Relaxed structures: amorphous W58Cu25Fe17

A learned potential made each cell by melting and quenching, and DFT then relaxed it at 0 K.

A cell of the glass, with its volume free (Cu24Fe17W57), relaxed in r2SCAN:
98
Lattice="11.2084 0 0 0 11.2084 0 0 0 11.2084" pbc="T T T"
W 10.858 10.927 0.044
W 2.452 0.301 0.092
Cu 3.471 2.605 0.174
Fe 8.112 0.375 0.434
W 4.523 5.197 0.446
W 1.621 8.763 0.418
W 8.774 9.196 0.383
W 7.587 2.992 0.56
W 9.091 6.423 0.613
W 5.245 0.739 0.697
Cu 6.644 7.741 0.657
W 0.923 2.351 1.275
Fe 4.286 7.634 1.295
Cu 5.303 3.125 1.735
Fe 9.714 1.691 1.814
W 6.432 10.03 1.782
W 2.223 6.451 1.889
W 7.016 5.612 1.977
W 10.8 7.946 1.961
W 0.16 4.995 2.078
Fe 2.789 3.778 2.203
W 3.488 9.899 2.164
Fe 9 3.995 2.306
Fe 3.201 1.313 2.372
W 0.859 11.207 2.436
W 9.355 10.464 2.641
W 7.246 1.303 2.706
W 8.165 8.022 2.902
W 4.785 5.487 3.218
W 5.615 8.121 3.443
Fe 1.169 9.013 3.477
Fe 10.977 2.935 3.553
Cu 6.842 3.69 3.572
Fe 9.573 5.894 3.614
Cu 5.036 0.187 3.677
Cu 3.132 7.622 3.969
W 4.44 2.711 4.112
W 2.539 4.879 4.318
Fe 7.275 10.415 4.292
Cu 9.129 1.086 4.392
Cu 2.619 10.846 4.412
W 0.625 6.762 4.513
W 1.844 2.1 4.588
W 7.258 6.08 4.731
Fe 11.134 10.746 4.755
W 9.917 8.464 4.911
W 9.013 3.587 5.017
W 6.698 1.764 5.444
W 4.571 9.538 5.496
Cu 7 8.469 5.687
W 0.4 4.373 5.828
W 5.522 4.382 5.796
Cu 10.744 1.771 5.884
W 4.714 6.93 5.875
W 1.926 8.742 6.054
W 3.968 1.139 6.211
Fe 9.407 5.966 6.205
Cu 8.794 10.671 6.231
Cu 2.352 6.148 6.513
Cu 1.512 0.074 6.558
W 3.193 3.714 6.643
Fe 7.787 4.099 6.918
Cu 10.868 9.702 7.154
W 6.28 11.012 7.189
Cu 8.531 1.639 7.34
Fe 1.314 2.459 7.312
W 0.173 7.115 7.444
W 8.766 8.232 7.402
W 6.834 6.258 7.641
Cu 5.543 2.652 7.797
Cu 3.586 10.189 7.8
W 10.223 3.551 7.879
W 5.562 8.528 7.974
Fe 10.893 0.762 8.151
W 4.28 5.568 8.418
W 2.682 7.834 8.431
Cu 2.573 0.972 8.554
W 1.32 4.927 8.635
W 9.416 5.835 8.909
W 8.884 10.51 8.984
Cu 3.305 3.237 9.146
Fe 7.882 3.573 9.175
W 1.258 10.137 9.229
Cu 4.63 0.601 9.357
W 7.019 1.236 9.461
Cu 7.767 7.766 9.668
W 10.442 8.434 9.703
W 0.912 2.312 9.853
W 9.541 1.756 10.03
Fe 5.233 7.205 10.01
W 6.489 9.974 10.122
Cu 5.496 3.203 10.206
W 6.953 5.392 10.411
Cu 2.897 6.675 10.556
W 3.982 9.379 10.616
W 10.377 4.138 10.838
W 0.41 6.431 10.771
Cu 1.942 4.445 11.156

A cell of the glass, with its volume free (Cu24Fe17W57), relaxed in r2SCAN:
98
Lattice="11.2087 0 0 0 11.2087 0 0 0 11.2087" pbc="T T T"
W 2.816 7.084 0.013
Fe 1.702 4.597 0.14
Fe 0.857 2.472 0.176
W 8.01 0.893 0.4
W 9.458 7.688 0.36
W 7.679 5.766 0.562
W 10.171 4.794 0.753
W 11.048 10.918 0.849
Cu 3.349 2.694 0.984
Fe 4.459 9.271 0.985
Cu 7.636 3.289 1.342
Cu 5.662 1.998 1.547
W 10.094 2.042 1.582
Cu 5.509 4.428 1.66
Cu 3.2 4.934 1.925
W 0.855 6.541 1.877
Cu 8.8 9.857 1.95
Fe 3.835 0.318 2.029
W 2.114 9.463 1.982
W 6.302 10.824 2.081
W 6.667 8.108 2.248
W 1.546 1.253 2.36
Cu 10.888 8.703 2.384
W 0.913 3.8 2.603
W 3.859 7.231 2.636
W 9.059 6.956 2.833
Cu 6.77 5.712 3.146
W 9.143 4.053 3.164
Fe 3.995 2.813 3.303
W 8.314 1.266 3.423
W 10.779 10.9 3.593
W 4.538 9.449 3.796
Cu 4.662 5.061 4.016
W 5.372 0.837 4.134
Fe 2.208 5.489 4.096
W 1.699 8.082 4.144
W 6.715 3.292 4.311
W 7.515 10.015 4.327
W 2.219 10.899 4.34
W 10.947 2.168 4.474
Fe 9.728 8.763 4.589
W 10.998 5.425 4.661
Cu 2.279 2.484 4.845
Cu 6.699 7.656 4.943
W 8.442 5.71 5.069
Fe 4.208 7.142 5.399
Fe 8.873 2.987 5.486
Fe 9.606 0.182 5.731
Fe 4.916 2.758 5.914
Fe 3.807 0.505 6.084
W 7.258 0.899 6.131
W 3.358 4.733 6.2
W 6.071 5.259 6.31
Cu 10.192 7.199 6.335
W 5.55 9.875 6.295
W 1.655 6.677 6.416
W 0.977 0.691 6.498
W 0.37 9.349 6.45
W 2.952 9.252 6.462
W 0.621 3.803 6.595
W 8.449 9.273 6.786
Cu 8.094 6.787 7.328
W 2.737 2.475 7.416
W 9.223 4.615 7.414
Fe 5.976 7.775 7.378
W 9.932 2.079 7.608
W 7.063 3.063 7.615
Fe 0.023 5.947 8.045
Cu 10.042 10.809 8.066
W 5.156 1.19 8.152
Cu 4.703 3.855 8.286
W 4.149 6.554 8.27
Fe 6.719 10.104 8.47
W 2.938 10.942 8.475
W 1.77 8.037 8.79
W 10.253 8.189 8.803
W 2.205 4.999 8.854
W 7.838 0.893 9.032
Cu 1.053 1.517 9.063
W 6.721 5.269 9.141
W 4.629 9.014 9.303
W 7.496 7.855 9.441
W 11.094 3.842 9.473
Cu 0.588 10.387 9.505
Cu 9.275 5.875 9.668
Cu 3.358 2.412 9.855
Cu 10.193 1.243 10.133
W 8.609 3.343 10.105
Cu 6.061 2.691 10.323
Fe 9.266 10.049 10.325
Cu 0.365 6.394 10.396
W 4.295 4.799 10.632
W 5.01 0.175 10.678
Cu 2.629 9.617 10.664
Cu 2.337 0.591 11.148
W 5.474 7.054 11.176
Fe 0.504 8.654 11.205
W 6.954 9.539 11.201

A cell of the glass, with its volume free (Cu24Fe17W57), relaxed in r2SCAN:
98
Lattice="11.2258 0 0 0 11.2258 0 0 0 11.2258" pbc="T T T"
W 7.727 0.532 0.046
W 0.147 8.376 0.128
W 1.606 2.335 0.25
Fe 2.439 6.76 0.453
W 4.331 3.4 0.752
Cu 4.603 8.042 0.897
Fe 6.889 5.019 0.987
W 1.225 11.015 1.127
Cu 10.171 1.469 1.191
W 10.745 3.913 1.297
W 9.528 10.185 1.385
W 2.148 4.47 1.596
Fe 5.836 0.956 1.743
Fe 0.115 6.395 1.664
W 6.776 9.554 1.693
Fe 4.141 10.401 1.797
Cu 7.609 2.779 1.904
Cu 4.378 5.846 1.935
W 8.866 7.531 1.858
Cu 2.418 8.685 2.032
W 3.502 1.651 2.45
Fe 6.43 7.009 2.584
Cu 8.15 0.639 2.806
W 8.857 5.044 2.782
W 0.07 8.888 2.837
W 1.048 2.163 2.958
Fe 5.787 4.263 3.11
Cu 2.269 6.541 3.102
Fe 10.55 0.035 3.321
Fe 0.4 4.835 3.538
W 4.511 8.573 3.585
W 9.913 2.657 3.683
W 1.789 10.811 3.729
W 8.587 9.234 3.879
Cu 3.142 3.983 3.995
W 6.24 10.588 4.065
W 10.402 7.014 4.242
Cu 5.218 1.786 4.402
W 7.651 3.189 4.609
W 7.315 5.96 4.802
W 4.539 6.27 4.794
W 1.974 8.434 4.829
Cu 2.643 1.695 5.031
Cu 8.884 0.711 5.137
Cu 3.92 10.771 5.107
Cu 0.16 1.02 5.285
Fe 0.789 3.416 5.333
Fe 6.49 8.339 5.307
W 1.708 5.829 5.542
W 9.879 4.982 5.603
W 10.69 9.65 5.587
W 5.424 3.997 5.727
Fe 8.603 7.627 6.241
Cu 8.019 10.119 6.282
W 4.28 8.451 6.462
Fe 3.058 3.661 6.553
W 6.922 1.765 6.73
W 9.839 2.713 6.727
W 1.737 10.579 6.653
Cu 5.741 10.702 6.746
Cu 4.217 1.465 6.81
W 11.062 7.15 6.905
Cu 7.727 4.374 7.048
W 1.311 1.98 7.36
W 6.013 6.349 7.415
Fe 2.174 7.917 7.387
W 10.255 0.318 7.607
W 0.842 4.603 7.796
W 3.47 5.699 7.773
Fe 9.462 9.075 8.03
W 6.621 8.726 8.176
W 5.476 3.692 8.347
W 3.738 10.416 8.403
Cu 9.612 4.777 8.612
Cu 8.325 6.844 8.58
W 0.639 9.302 8.728
W 7.762 10.987 8.695
W 8.281 2.365 8.883
W 5.565 1.094 9.029
W 3.269 2.491 9.105
Cu 10.517 7.096 9.339
W 4.259 7.853 9.319
Fe 1.771 6.94 9.435
W 1.441 0.382 9.535
W 10.955 2.647 9.589
Cu 7.289 4.903 9.618
Cu 2.469 4.576 10.136
W 10.171 0.017 10.22
W 4.791 5.501 10.385
W 8.59 8.922 10.427
Cu 0.31 5.232 10.493
W 5.652 9.963 10.565
Cu 6.447 2.828 10.819
W 6.723 7.267 10.804
W 2.683 9.383 10.806
W 3.795 0.711 11.107
Fe 8.85 3.39 11.072
W 9.17 5.953 11.139

A cell of the glass, with its volume free (Cu26Fe17W59), relaxed in r2SCAN:
102
Lattice="11.3809 0 0 0 11.3809 0 0 0 11.3809" pbc="T T T"
Cu 0.443 0.615 0.008
W 6.693 2.93 0.098
W 11.152 3.125 0.305
Fe 4.029 6.374 0.458
W 6.272 7.727 0.602
W 5.498 10.383 0.678
Cu 2.715 11.166 0.68
W 1.658 5.032 0.83
Cu 10.432 9.474 0.842
W 8.985 7.308 0.852
W 4.611 1.453 1.015
W 7.423 0.69 1.139
Cu 0.307 7.473 1.085
W 4.233 3.986 1.249
Cu 9.881 0.269 1.398
W 6.992 5.086 1.662
Cu 2.57 7.884 1.843
W 8.946 2.816 1.853
Cu 0.789 10.67 2.048
W 9.993 5.274 2.137
W 8.033 9.665 2.128
W 2.021 1.829 2.173
Fe 4.814 6.332 2.589
Fe 6.444 2.676 2.657
Cu 0.586 3.893 2.915
W 5.504 8.667 2.855
Cu 11.02 1.536 2.997
W 3.333 10.476 3.095
Cu 1.081 6.401 3.164
W 5.872 0.106 3.347
W 7.649 6.908 3.3
W 10.041 7.971 3.262
Fe 4.063 2.258 3.372
Cu 2.831 4.693 3.602
W 8.307 0.987 3.817
Fe 1.081 8.922 3.757
Cu 10.25 10.52 3.763
W 5.419 4.598 4.048
W 8.184 4.191 4.161
W 3.377 7.624 4.259
W 1.331 0.136 4.5
Cu 1.628 2.654 4.742
Fe 10.426 3.209 4.65
W 7.783 9.297 4.671
W 10.54 5.792 4.767
Cu 6.015 2.295 4.988
Cu 4.028 0.61 5.249
Cu 5.941 7.102 5.219
W 5.028 9.599 5.183
Cu 10.323 0.96 5.413
Cu 3.736 3.057 5.731
W 1.44 6.978 5.832
W 10.795 8.631 5.778
W 6.835 0.109 5.988
Cu 8.454 6.808 6.026
W 2.39 9.729 5.979
Cu 8.108 2.303 6.083
W 3.915 5.545 6.067
Cu 1.193 4.481 6.377
W 6.716 4.539 6.446
Fe 9.195 10.441 6.53
W 9.609 4.215 6.751
Cu 0.407 2.329 6.925
Fe 6.783 8.985 6.948
W 4.053 7.965 7.098
Cu 0.198 11.084 7.07
W 2.501 0.739 7.262
W 5.297 1.972 7.517
W 4.829 10.73 7.584
W 11.013 6.31 7.72
W 9.624 1.346 7.902
W 6.329 6.777 7.867
Fe 2.427 5.982 8.048
W 8.893 8.522 8.143
W 0.638 8.74 8.128
Fe 4.858 4.693 8.224
W 2.866 3.087 8.276
Fe 7.736 11.055 8.374
W 8.577 5.682 8.586
W 7.486 3.003 8.713
Fe 2.909 9.56 8.828
Fe 10.215 3.532 9.119
Cu 0.65 1.593 9.219
Fe 1.018 4.361 9.318
W 10.366 10.616 9.418
Cu 4.26 7.034 9.466
W 5.863 9.149 9.47
W 3.486 0.495 9.686
W 6.2 0.648 9.991
Fe 4.766 2.861 9.961
Fe 3.317 4.846 10.142
Fe 7.74 7.306 10.096
W 1.704 7.03 10.23
Cu 10.376 8.089 10.151
W 6.028 5.277 10.38
W 9.091 1.468 10.498
W 10.835 5.716 10.695
W 1.176 9.63 10.69
W 8.17 9.844 10.802
W 8.704 4.434 10.998
W 2.349 2.572 11.058
W 3.662 8.842 11.168
